Relaxed structures from a DFT study of an O vacancy holding one H in amorphous In-Ga oxide (In:Ga = 3:1)

They can include metastable forms and reference structures, such as a clean host or a free molecule. Learned potentials proposed many of the starting structures, and made any amorphous part.

A periodic cell (Ga18HIn54O107, charge +1), relaxed in HSE06:
180
Lattice="13.2629 0 0 0 13.2629 0 0 0 13.2629" pbc="T T T"
O 8.764 5.797 0.039
Ga 1.976 3.404 0.059
O 4.341 10.025 0.126
O 9.124 1.174 0.239
O 1.528 1.372 0.155
O 5.209 7.47 0.401
Ga 7.35 1.476 0.499
H 9.54 5.376 0.452
O 10.675 8.719 0.6
O 12.292 11.71 0.846
O 4.027 12.718 0.799
O 0.558 4.292 0.942
O 7.761 9.05 0.99
O 1.006 9.27 1.105
In 2.574 10.79 1.137
O 9.477 11.375 1.102
In 7.296 4.706 1.168
In 10.408 2.312 1.372
In 3.994 6.127 1.449
In 11.973 5.363 1.544
O 2.011 6.733 1.621
In 5.652 9.201 1.604
O 6.344 11.368 1.615
In 9.198 7.694 1.718
O 2.772 2.938 1.833
O 5.414 4.69 1.841
In 11.248 10.278 1.962
In 1.812 1.086 2.236
O 6.685 1.273 2.201
O 8.674 3.542 2.209
O 11.623 3.503 2.396
O 1.484 12.159 2.386
In 8.129 10.731 2.607
In 5.303 12.958 2.568
O 7.874 6.331 2.697
In 1.407 4.685 2.789
In 0.631 7.988 2.765
In 4.504 3.18 2.912
O 4.646 7.643 3.049
O 3.578 10.329 3.005
O 9.671 9.265 3.12
O 13.247 0.915 3.25
O 10.065 1.41 3.294
O 13.075 6.107 3.3
Ga 13.086 12.347 3.292
O 3.529 0.544 3.379
O 11.337 11.879 3.358
In 9.633 5.117 3.526
O 6.69 9.334 3.548
O 12.462 9.318 3.518
O 3.342 4.93 3.573
In 7.933 2.185 3.811
In 6.522 7.19 4.024
Ga 3.553 8.749 4.093
In 2.777 11.956 4.141
O 8.487 12.067 4.111
Ga 10.045 12.995 4.084
In 12.151 2.444 4.223
O 0.808 3.405 4.244
O 5.712 2.533 4.391
O 1.753 8.62 4.362
O 5.645 12.046 4.426
In 10.799 8.876 4.839
O 8.354 4.012 4.92
O 11.055 4.214 4.882
O 0.603 11.63 4.877
O 5.767 5.447 5.023
O 10.107 6.833 4.985
Ga 5.996 10.314 4.981
Ga 3.932 5.354 5.252
Ga 0.346 9.744 5.298
O 8.326 1.123 5.535
In 12.253 5.843 5.506
O 4.527 9.361 5.531
O 10.952 0.131 5.649
O 12.818 7.81 5.798
O 3.479 7.004 5.867
In 7.116 12.743 5.904
O 2.679 1.491 6.035
O 6.995 7.661 5.986
In 4.72 2.004 6.138
Ga 6.984 4.568 6.064
O 11.948 10.266 6.119
O 3.058 11.877 6.109
In 1.396 3.178 6.206
O 12.598 2.451 6.344
O 3.574 3.974 6.419
O 9.555 9.237 6.526
O 6.981 10.673 6.464
In 9.913 4.013 6.631
O 0.873 5.3 6.624
In 1.518 7.39 6.603
In 8.907 7.194 6.748
In 12.338 12.255 6.744
O 1.454 9.47 6.841
O 5.534 0.347 6.97
Ga 9.692 0.639 6.993
In 5.165 7.814 6.983
Ga 2.409 0.049 7.055
O 6.244 3.297 7.198
O 8.246 5.229 7.278
O 11.189 5.49 7.346
O 8.636 12.446 7.419
Ga 8.532 10.531 7.536
In 3.085 10.434 7.6
O 0.658 0.086 7.704
O 9.4 2.37 7.744
In 11.4 9.394 8.009
O 5.312 6.074 8.113
O 11.172 0.231 8.221
In 12.57 1.876 8.306
In 4.524 4.099 8.35
O 4.682 9.363 8.286
O 1.163 3.096 8.37
Ga 1.195 5.083 8.588
O 1.907 6.872 8.582
O 9.969 7.545 8.551
O 3.08 12.434 8.588
O 4.018 2.03 8.714
O 12.532 11.142 8.65
In 7.627 2.884 8.804
O 7.512 9.091 8.822
Ga 11.563 6.377 8.943
O 9.834 10.476 8.94
In 4.991 0.099 8.971
O 12.552 7.977 8.955
O 6.379 11.797 9.32
Ga 6.027 10.008 9.423
O 12.886 5.119 9.504
In 0.978 12.155 9.515
O 1.963 10.203 9.608
O 2.891 4.582 9.693
O 6.668 1.289 9.828
Ga 8.782 8.18 9.805
In 10.931 12.045 9.872
In 2.425 2.494 10.034
O 6.024 3.983 9.967
In 6.134 6.07 9.971
In 1.129 8.208 9.978
O 12.102 2.123 10.281
O 8.861 3.371 10.43
O 7.999 6.546 10.415
O 1.701 0.627 10.622
In 7.621 12.862 10.705
O 11.007 6.263 10.78
O 9.606 0.168 10.887
O 5.22 9.458 10.979
O 12.786 12.512 11.035
O 4.536 6.555 11.118
In 3.291 10.495 11.208
O 4.347 12.315 11.198
In 10.302 2.14 11.328
In 9.331 5.165 11.303
Ga 2.983 5.554 11.292
In 5.768 2.449 11.447
O 1.304 6.354 11.352
O 9.469 8.593 11.405
O 1.025 3.322 11.646
In 12.774 4.872 11.591
O 3.771 2.182 11.74
O 13.153 8.941 11.669
In 0.043 1.279 11.828
O 2.711 8.517 11.801
O 10.737 11.063 11.852
O 7.429 11.2 11.918
In 11.34 7.95 12.024
Ga 4.54 8.155 12.107
In 3.043 0.269 12.355
O 6.472 0.524 12.443
O 10.867 3.99 12.383
In 13.052 10.905 12.401
O 1.873 11.479 12.491
In 8.947 10.073 12.727
In 5.649 11.766 12.882
O 11.573 1.271 12.999
O 6.937 3.157 13.034
O 3.194 4.839 12.98
O 12.521 6.514 13.124
In 1.193 7.614 13.059
In 10.545 12.716 13.151

A periodic cell (Ga18HIn54O107, charge +1), relaxed in r2SCAN:
180
Lattice="13.2629 0 0 0 13.2629 0 0 0 13.2629" pbc="T T T"
O 9.055 1.194 0.016
Ga 1.998 3.381 0.046
O 8.6 6.015 0.005
O 4.332 10.001 0.126
In 10.524 12.722 0.06
O 1.491 1.36 0.185
Ga 7.293 1.52 0.424
O 5.205 7.443 0.418
O 10.67 8.644 0.545
O 4.015 12.66 0.79
O 0.524 4.164 1.005
In 7.322 4.791 1.034
O 7.723 9.052 0.965
O 0.997 9.279 1.095
In 2.581 10.802 1.146
O 12.315 11.689 1.067
In 10.337 2.362 1.223
O 9.494 11.295 1.164
In 11.963 5.258 1.478
In 4.002 6.082 1.481
In 9.111 7.527 1.456
O 1.993 6.7 1.624
In 5.602 9.177 1.631
O 6.343 11.371 1.623
O 2.832 2.925 1.769
O 5.472 4.671 1.82
In 11.248 10.083 1.967
O 6.447 1.367 2.075
O 8.597 3.485 2.092
In 1.709 1.193 2.332
O 1.464 12.19 2.347
O 11.45 3.444 2.511
In 8.094 10.623 2.572
In 5.217 12.911 2.576
O 7.968 6.276 2.739
O 9.657 1.085 2.847
In 4.62 3.053 2.783
In 1.449 4.676 2.798
In 0.631 7.966 2.767
O 3.58 10.347 3.038
O 13.044 0.833 3.127
O 4.667 7.636 3.065
O 9.662 9.064 3.124
Ga 12.957 12.24 3.085
O 13.091 6.05 3.337
O 3.483 0.554 3.404
In 9.675 4.9 3.423
O 3.405 4.898 3.529
O 12.52 9.344 3.538
O 11.203 11.731 3.504
O 6.673 9.328 3.58
In 7.849 2.122 3.666
In 6.593 7.173 4.009
O 0.99 3.132 4.102
Ga 3.576 8.742 4.125
In 2.61 11.956 4.145
Ga 9.875 13.061 4.117
In 12.236 2.411 4.268
H 9.964 7.505 4.257
O 5.771 2.527 4.393
O 1.783 8.525 4.382
O 8.752 11.553 4.359
O 5.856 12.075 4.403
In 10.299 10.122 4.828
O 0.513 11.639 4.816
O 8.428 3.843 4.877
O 11.148 4.225 4.904
O 10.021 6.747 4.875
O 5.853 5.425 4.988
Ga 6.027 10.33 5.026
O 8.448 0.856 5.245
Ga 4.015 5.35 5.191
Ga 0.21 9.674 5.265
O 11.018 0.286 5.545
In 12.271 5.961 5.451
O 4.519 9.419 5.573
O 3.577 7.005 5.828
O 12.868 7.872 5.933
O 2.723 1.504 6.039
Ga 7.06 4.488 5.985
O 7.043 7.718 5.972
In 7.097 12.743 6.039
In 4.75 2.026 6.127
O 3.111 11.925 6.08
In 1.47 3.206 6.162
O 11.888 10.397 6.156
O 12.682 2.48 6.352
O 3.625 3.993 6.391
O 0.922 5.296 6.537
In 1.599 7.432 6.532
In 9.989 4.003 6.621
O 9.489 9.317 6.565
O 6.912 10.686 6.59
In 8.952 7.221 6.727
In 12.474 12.36 6.669
O 1.43 9.544 6.792
O 5.528 0.373 7.026
Ga 9.799 0.625 6.997
In 5.221 7.832 6.992
Ga 2.496 0.075 7.085
O 6.286 3.289 7.18
O 8.3 5.225 7.177
O 11.154 5.616 7.271
O 8.704 12.461 7.431
In 3.114 10.431 7.537
O 9.354 2.333 7.643
O 0.738 0.137 7.725
Ga 8.478 10.538 7.676
In 11.428 9.401 8.004
O 5.354 6.098 8.12
O 11.274 0.26 8.168
In 12.654 1.923 8.338
O 1.22 3.125 8.349
In 4.555 4.132 8.336
O 4.669 9.342 8.334
Ga 1.219 5.114 8.529
O 1.916 6.896 8.527
O 9.996 7.596 8.525
O 12.57 11.162 8.642
O 3.122 12.412 8.595
O 4.049 2.05 8.764
In 7.66 2.938 8.822
O 7.518 9.107 8.844
Ga 11.549 6.376 8.934
In 4.994 0.1 9.048
O 9.856 10.485 9.001
O 12.506 7.996 9.088
O 6.43 11.795 9.307
O 12.878 5.091 9.409
Ga 6.016 10.015 9.442
In 1.009 12.144 9.527
O 1.987 10.193 9.58
O 2.911 4.615 9.677
O 6.696 1.314 9.818
Ga 8.794 8.163 9.801
In 10.991 12.048 9.885
In 2.431 2.527 10.047
O 6.037 4.011 9.954
In 6.161 6.106 9.998
In 1.151 8.22 9.968
O 12.104 2.174 10.309
O 8.063 6.517 10.336
O 8.946 3.452 10.39
O 1.711 0.64 10.615
O 9.631 0.178 10.728
In 7.652 12.888 10.706
O 11.008 6.164 10.781
O 5.259 9.49 11.029
O 4.539 6.584 11.116
O 12.811 12.508 11.069
In 3.29 10.497 11.195
O 4.345 12.336 11.176
In 10.258 2.111 11.325
Ga 2.983 5.583 11.278
O 1.29 6.363 11.295
In 5.715 2.467 11.402
O 9.526 8.607 11.37
In 12.754 4.839 11.52
In 9.299 5.175 11.515
O 1.022 3.331 11.642
O 13.181 8.97 11.703
In 0.038 1.274 11.844
O 3.721 2.225 11.806
O 2.718 8.514 11.79
In 11.394 7.911 11.949
O 7.475 11.226 11.932
O 10.789 11.114 11.971
Ga 4.547 8.167 12.135
In 3.02 0.272 12.387
O 6.409 0.521 12.402
O 10.851 3.904 12.534
In 13.048 10.924 12.499
O 1.869 11.492 12.488
In 8.979 10.063 12.71
O 6.945 3.194 12.923
In 5.661 11.748 12.868
O 11.573 1.222 13.035
O 3.156 4.875 12.976
In 1.199 7.601 13.049
O 12.55 6.462 13.091

A periodic cell (Ga18HIn54O107, charge +1), relaxed in HSE06:
180
Lattice="13.2629 0 0 0 13.2629 0 0 0 13.2629" pbc="T T T"
O 9.082 1.193 0.019
Ga 1.958 3.386 0.083
O 4.328 10.027 0.121
In 10.553 12.71 0.075
O 1.5 1.352 0.174
Ga 7.318 1.496 0.424
O 5.186 7.477 0.4
O 10.665 8.645 0.549
O 4.004 12.688 0.796
O 7.737 9.048 0.95
O 0.523 4.198 1.036
In 7.346 4.767 1.033
O 12.294 11.65 0.986
O 1.017 9.239 1.103
In 2.564 10.782 1.141
O 9.494 11.29 1.147
In 10.353 2.335 1.246
In 9.112 7.521 1.442
In 11.945 5.292 1.542
In 4.013 6.109 1.455
O 2.012 6.697 1.629
In 5.618 9.192 1.603
O 6.344 11.359 1.615
O 2.819 2.883 1.806
O 5.476 4.694 1.777
In 11.27 10.092 1.96
O 6.51 1.312 2.08
O 8.617 3.48 2.094
In 1.777 1.08 2.275
O 1.432 12.125 2.374
O 11.499 3.4 2.497
In 8.111 10.608 2.551
In 5.235 12.907 2.576
O 7.96 6.29 2.727
In 4.596 3.143 2.793
In 1.46 4.712 2.803
In 0.649 7.977 2.786
O 9.675 1.077 2.853
O 4.684 7.638 3.046
O 3.584 10.341 3.014
O 9.695 9.072 3.115
O 13.163 0.845 3.219
Ga 12.991 12.258 3.22
O 13.107 6.079 3.34
O 3.474 0.454 3.413
In 9.679 4.92 3.412
O 3.422 4.917 3.526
O 12.546 9.367 3.535
O 11.234 11.747 3.481
O 6.691 9.321 3.552
In 7.855 2.115 3.651
In 6.59 7.179 3.995
Ga 3.595 8.747 4.097
Ga 9.866 13.056 4.124
O 0.977 3.299 4.197
In 2.629 11.897 4.156
In 12.309 2.475 4.252
H 9.982 7.505 4.263
O 8.782 11.528 4.323
O 5.734 2.518 4.355
O 1.811 8.549 4.373
O 5.872 12.058 4.392
In 10.319 10.123 4.817
O 8.421 3.842 4.851
O 11.146 4.243 4.897
O 10.02 6.763 4.894
O 0.534 11.625 4.88
O 5.857 5.43 4.982
Ga 6.055 10.315 5.008
O 8.42 0.835 5.209
Ga 4.023 5.351 5.2
Ga 0.226 9.646 5.281
In 12.292 5.941 5.47
O 4.554 9.391 5.533
O 10.979 0.189 5.588
O 3.57 6.988 5.854
O 12.926 7.833 5.894
Ga 7.073 4.498 5.973
O 7.022 7.723 5.958
In 7.074 12.751 6.033
O 2.725 1.522 6.061
In 4.745 2.051 6.114
O 3.107 11.905 6.092
In 1.469 3.216 6.217
O 11.896 10.358 6.162
O 12.681 2.457 6.35
O 3.642 3.998 6.399
In 9.984 4.023 6.607
O 0.928 5.298 6.607
In 1.615 7.418 6.573
O 9.481 9.341 6.551
O 6.923 10.699 6.572
In 8.934 7.262 6.705
In 12.453 12.328 6.705
O 1.453 9.518 6.802
O 5.522 0.406 7.007
Ga 9.788 0.615 7.016
In 5.211 7.828 6.984
Ga 2.482 0.068 7.064
O 8.32 5.263 7.124
O 6.298 3.309 7.177
O 11.188 5.584 7.29
O 8.656 12.489 7.442
O 9.332 2.346 7.602
In 3.094 10.44 7.571
O 0.729 0.121 7.717
Ga 8.476 10.557 7.665
In 11.407 9.421 8.027
O 5.343 6.109 8.14
O 11.264 0.264 8.179
In 12.652 1.905 8.33
In 4.559 4.133 8.343
O 4.677 9.361 8.292
O 1.195 3.119 8.383
O 9.976 7.602 8.507
Ga 1.207 5.122 8.574
O 1.903 6.909 8.571
O 12.561 11.177 8.642
O 3.115 12.43 8.589
O 4.041 2.067 8.76
In 7.654 2.908 8.819
Ga 11.545 6.387 8.938
O 7.527 9.144 8.862
In 4.984 0.123 9.018
O 9.863 10.528 8.97
O 12.504 8.007 9.055
O 6.385 11.812 9.315
Ga 6.001 10.026 9.432
O 12.875 5.118 9.463
In 1.002 12.158 9.522
O 1.971 10.209 9.603
O 2.903 4.608 9.685
O 6.674 1.313 9.817
Ga 8.783 8.153 9.802
In 10.971 12.081 9.885
O 6.035 4.003 9.953
In 6.146 6.089 10.011
In 1.128 8.227 9.987
In 2.432 2.523 10.055
O 12.098 2.13 10.294
O 8.929 3.447 10.379
O 8.036 6.526 10.351
O 1.701 0.645 10.62
O 9.583 0.22 10.659
In 7.63 12.88 10.701
O 10.98 6.198 10.775
O 5.214 9.471 10.991
O 4.532 6.555 11.136
O 12.81 12.505 11.051
In 3.274 10.499 11.218
O 4.326 12.321 11.196
In 10.256 2.109 11.31
Ga 2.971 5.561 11.296
O 1.294 6.362 11.325
In 5.73 2.461 11.408
O 9.532 8.634 11.355
In 9.3 5.169 11.494
In 12.733 4.838 11.551
O 1.005 3.328 11.667
O 13.15 8.96 11.704
In 0.033 1.276 11.836
O 3.745 2.196 11.769
O 2.698 8.518 11.799
O 7.441 11.221 11.924
O 10.736 11.162 11.925
In 11.372 7.898 11.976
Ga 4.524 8.162 12.108
In 3.025 0.273 12.371
O 6.426 0.514 12.398
O 10.861 3.898 12.454
In 13.034 10.922 12.451
O 1.852 11.482 12.502
In 8.968 10.084 12.689
O 6.941 3.17 12.94
In 5.645 11.766 12.875
O 11.581 1.215 13.031
O 3.149 4.846 12.99
O 12.534 6.448 13.103
In 1.185 7.585 13.061
O 8.602 5.993 13.257

A periodic cell (Ga18HIn54O107, charge +1), relaxed in r2SCAN:
180
Lattice="13.2629 0 0 0 13.2629 0 0 0 13.2629" pbc="T T T"
Ga 2.104 3.318 0
O 1.534 1.335 0.149
O 8.703 5.96 0.134
O 4.339 10.023 0.054
O 12.627 7.001 0.365
O 5.164 7.446 0.381
O 12.428 12.745 0.39
O 10.427 8.629 0.536
Ga 7.154 1.439 0.618
O 8.869 0.891 0.84
H 12.596 10.201 0.81
O 3.936 12.646 0.783
O 7.586 9.144 0.89
O 0.572 3.931 1.017
In 12.161 5.118 0.968
In 7.392 4.709 1.107
In 2.596 10.822 1.107
O 9.547 11.311 1.079
O 1.401 9.11 1.233
In 10.126 2.405 1.53
In 3.989 6.065 1.461
In 8.884 7.654 1.482
O 1.969 6.479 1.628
In 5.556 9.199 1.615
O 6.296 11.403 1.639
O 2.912 2.9 1.733
O 5.515 4.744 1.845
In 11.181 10.087 1.951
O 6.041 1.425 2.071
O 10.691 4.329 2.064
O 1.333 12.138 2.242
Ga 12.814 12.691 2.211
In 1.863 1.156 2.254
O 8.313 3.363 2.486
In 8.104 10.768 2.583
In 5.097 12.867 2.625
In 4.697 3.068 2.746
In 0.558 7.815 2.692
In 1.408 4.604 2.822
O 7.978 6.286 2.777
O 13.166 1.069 2.932
O 4.623 7.63 3.026
O 9.552 9.179 3.048
O 3.583 10.391 3.05
O 11.405 11.923 3.058
O 13.023 5.935 3.293
O 10.422 1.495 3.368
O 3.353 0.393 3.48
O 12.391 9.153 3.5
O 3.364 4.787 3.561
O 6.69 9.274 3.563
In 9.531 5.02 3.671
In 6.505 7.118 4.03
Ga 3.505 8.752 4.049
Ga 10.187 13.003 3.992
In 2.383 11.876 4.143
O 8.633 12.084 4.088
In 7.666 2.44 4.235
O 0.792 3.222 4.227
O 1.721 8.497 4.325
In 12.157 2.198 4.434
O 5.825 12.061 4.402
O 5.613 2.458 4.477
In 10.686 8.82 4.779
O 11.062 4.045 4.881
O 10.163 6.727 4.858
Ga 5.963 10.325 4.948
O 5.75 5.342 4.961
O 0.546 11.496 5.042
O 8.31 4.223 5.239
Ga 3.931 5.269 5.221
Ga 0.26 9.624 5.263
In 12.272 5.781 5.36
O 4.559 9.277 5.498
O 11.078 0.157 5.598
O 8.448 1.141 5.574
O 12.804 7.763 5.808
O 3.526 6.929 5.881
In 7.209 12.718 5.893
O 3.164 11.838 6.04
O 2.711 1.462 6.056
O 7.117 7.183 6.079
O 11.818 10.201 6.055
In 1.438 3.137 6.198
In 4.729 2.027 6.28
Ga 6.898 5.009 6.417
O 6.981 10.612 6.438
O 12.604 2.477 6.468
O 3.551 3.975 6.497
O 0.898 5.252 6.53
In 1.54 7.35 6.545
O 9.47 9.082 6.48
In 12.465 12.172 6.628
In 9.973 3.924 6.709
In 9.147 6.989 6.814
O 1.44 9.411 6.823
O 5.646 0.35 6.99
Ga 9.791 0.604 7.007
In 5.201 7.79 6.959
Ga 2.472 13.24 7.016
O 6.255 3.389 7.234
O 11.064 5.645 7.223
O 8.763 12.354 7.33
In 3.088 10.393 7.541
Ga 8.54 10.434 7.483
O 0.714 0.066 7.688
O 8.32 5.122 7.688
O 9.479 2.305 7.872
O 5.521 5.998 8.01
In 11.464 9.372 7.966
O 11.225 0.216 8.243
O 4.707 9.33 8.264
In 12.682 1.792 8.392
O 1.234 3.056 8.375
In 4.549 4.102 8.416
Ga 1.28 5.054 8.468
O 1.984 6.82 8.546
O 10.083 7.607 8.596
O 12.562 11.114 8.587
O 3.135 12.41 8.567
O 4.079 2.009 8.749
In 7.706 3.079 8.834
O 12.679 7.958 8.844
O 7.523 9.092 8.758
Ga 11.612 6.432 8.888
O 9.837 10.405 8.925
In 5.039 0.083 8.977
O 12.853 5.036 9.185
O 6.449 11.799 9.288
Ga 6.048 10.014 9.384
In 1.013 12.129 9.501
O 2.015 10.185 9.552
O 2.902 4.561 9.688
O 6.761 1.372 9.821
Ga 8.86 8.322 9.769
In 10.92 12.019 9.828
In 6.279 6.101 9.948
In 1.181 8.202 9.937
O 6.056 4.028 10.029
In 2.443 2.435 10.053
O 12.203 2.287 10.367
O 8.97 3.673 10.492
O 8.083 6.709 10.463
O 1.656 0.599 10.646
In 7.624 12.916 10.7
O 11.233 6.348 10.786
O 12.725 12.579 10.905
O 9.614 0.262 10.958
O 4.577 6.537 11.002
O 5.286 9.451 10.959
In 10.299 2.304 11.177
In 12.868 4.633 11.185
In 3.309 10.463 11.192
O 4.374 12.302 11.162
Ga 2.99 5.567 11.257
O 1.22 6.267 11.347
O 9.627 8.673 11.335
In 5.791 2.456 11.46
In 9.455 5.449 11.523
O 1.123 3.258 11.622
O 13.247 9.013 11.632
O 2.765 8.421 11.678
O 3.778 2.181 11.798
O 10.743 11.159 11.875
O 7.48 11.254 11.913
In 13.178 1.156 12.038
Ga 4.608 8.106 12.041
In 11.477 8.013 12.085
In 3.012 0.221 12.322
O 6.438 0.52 12.43
O 11.19 4.314 12.418
In 12.939 11.039 12.399
O 1.825 11.45 12.414
In 8.97 10.066 12.691
O 3.224 4.841 12.932
In 5.663 11.754 12.876
O 11.168 1.654 12.979
O 7.075 3.108 13.015
In 1.311 7.633 13.045
In 10.299 12.89 13.103

A periodic cell (Ga18HIn54O107, charge +1), relaxed in HSE06:
180
Lattice="13.2629 0 0 0 13.2629 0 0 0 13.2629" pbc="T T T"
Ga 2.069 3.321 0.017
O 1.533 1.332 0.123
O 8.686 5.941 0.132
O 4.332 10.027 0.068
O 12.606 6.967 0.306
O 5.143 7.452 0.361
O 12.422 12.769 0.4
O 10.419 8.63 0.528
Ga 7.143 1.43 0.626
H 12.592 10.199 0.812
O 3.9 12.656 0.795
O 8.86 0.895 0.866
O 7.591 9.139 0.87
O 0.562 3.948 1.032
In 12.151 5.125 0.999
In 7.403 4.69 1.123
In 2.583 10.807 1.108
O 9.544 11.31 1.069
O 1.379 9.1 1.233
In 3.993 6.074 1.449
In 8.878 7.655 1.458
In 10.107 2.402 1.557
O 1.98 6.486 1.624
In 5.576 9.191 1.586
O 6.294 11.396 1.625
O 2.896 2.869 1.739
O 5.518 4.749 1.819
O 5.984 1.408 2.039
In 11.179 10.087 1.951
O 10.656 4.338 2.06
In 1.931 1.068 2.196
O 1.323 12.112 2.24
Ga 12.819 12.723 2.222
O 8.302 3.35 2.513
In 8.106 10.773 2.565
In 5.088 12.839 2.623
In 4.697 3.071 2.696
In 0.572 7.824 2.716
In 1.417 4.616 2.816
O 7.999 6.304 2.783
O 0.011 1.06 2.985
O 4.646 7.638 3.005
O 9.549 9.19 3.034
O 3.578 10.409 3.041
O 11.414 11.931 3.043
O 10.535 1.474 3.346
O 13.016 5.945 3.258
O 3.352 0.335 3.492
O 3.373 4.794 3.542
O 12.366 9.125 3.498
O 6.706 9.275 3.54
In 9.549 5.049 3.688
In 6.52 7.138 4.029
Ga 3.53 8.772 4.017
Ga 10.201 13.006 3.999
In 2.361 11.844 4.148
O 8.655 12.073 4.061
In 7.633 2.506 4.287
O 0.75 3.35 4.283
O 1.754 8.532 4.297
In 12.208 2.231 4.418
O 5.588 2.501 4.449
O 5.853 12.045 4.38
In 10.665 8.848 4.769
O 11.069 4.061 4.902
O 10.183 6.751 4.877
Ga 5.994 10.315 4.941
O 5.762 5.377 4.971
O 0.547 11.439 5.059
O 8.316 4.269 5.242
Ga 3.946 5.262 5.202
Ga 0.292 9.566 5.297
In 12.306 5.769 5.359
O 8.477 1.136 5.494
O 4.606 9.238 5.46
O 11.063 0.085 5.629
O 12.921 7.703 5.778
In 7.232 12.727 5.845
O 3.53 6.898 5.911
O 3.141 11.823 6.044
O 2.708 1.468 6.068
O 7.116 7.204 6.082
O 11.849 10.124 6.084
In 4.718 2.047 6.247
In 1.441 3.135 6.223
Ga 6.896 5.053 6.441
O 6.997 10.634 6.427
O 12.645 2.408 6.452
O 3.571 3.969 6.483
O 9.458 9.107 6.472
O 0.909 5.229 6.589
In 1.579 7.315 6.597
In 12.475 12.13 6.616
In 9.96 3.971 6.715
In 9.151 7.022 6.804
O 1.494 9.373 6.839
O 5.678 0.394 6.933
Ga 9.795 0.605 7.007
In 5.195 7.783 6.952
Ga 2.471 13.237 7.011
O 6.272 3.41 7.23
O 11.084 5.658 7.23
O 8.728 12.391 7.322
Ga 8.54 10.461 7.489
In 3.089 10.407 7.566
O 0.716 0.036 7.686
O 8.335 5.163 7.68
O 9.446 2.329 7.817
O 5.532 6.001 8.023
In 11.44 9.395 8.01
O 4.722 9.344 8.229
O 11.204 0.246 8.269
In 12.692 1.765 8.387
O 1.217 3.04 8.4
In 4.554 4.094 8.405
Ga 1.261 5.042 8.507
O 1.954 6.817 8.603
O 10.06 7.627 8.592
O 12.559 11.136 8.578
O 3.166 12.425 8.557
O 4.08 2.014 8.724
In 7.705 3.068 8.831
O 7.535 9.133 8.793
In 5.071 0.112 8.903
Ga 11.599 6.441 8.899
O 12.654 7.974 8.863
O 9.852 10.477 8.898
O 12.841 5.048 9.234
O 6.414 11.817 9.307
Ga 6.033 10.024 9.389
In 1.008 12.132 9.501
O 2.007 10.204 9.567
O 2.908 4.546 9.682
O 6.762 1.369 9.816
Ga 8.823 8.273 9.788
In 10.922 12.051 9.838
O 6.059 4.012 10.023
In 6.255 6.077 9.969
In 1.157 8.221 9.951
In 2.452 2.423 10.052
O 12.2 2.234 10.367
O 8.98 3.65 10.493
O 8.056 6.682 10.486
O 1.654 0.594 10.638
In 7.605 12.912 10.715
O 11.175 6.363 10.779
O 5.241 9.435 10.936
O 12.734 12.565 10.912
O 9.588 0.264 10.969
O 4.557 6.518 11.006
In 10.308 2.285 11.17
In 12.884 4.662 11.226
In 3.285 10.459 11.218
O 4.353 12.266 11.206
Ga 2.977 5.538 11.264
O 9.62 8.711 11.314
O 1.223 6.257 11.372
In 5.803 2.442 11.458
In 9.451 5.418 11.533
O 1.123 3.262 11.621
O 13.218 9.017 11.633
O 2.737 8.422 11.688
O 3.802 2.143 11.751
O 7.457 11.249 11.915
O 10.737 11.192 11.882
In 13.174 1.147 12.027
Ga 4.578 8.096 12.023
In 11.452 8.014 12.073
In 3.011 0.214 12.305
O 6.443 0.514 12.429
O 11.213 4.334 12.421
In 12.923 11.045 12.414
O 1.802 11.438 12.431
In 8.969 10.086 12.678
O 3.217 4.813 12.938
In 5.644 11.756 12.88
O 11.145 1.664 12.985
O 7.06 3.098 13.028
In 1.284 7.63 13.054
In 10.297 12.904 13.121
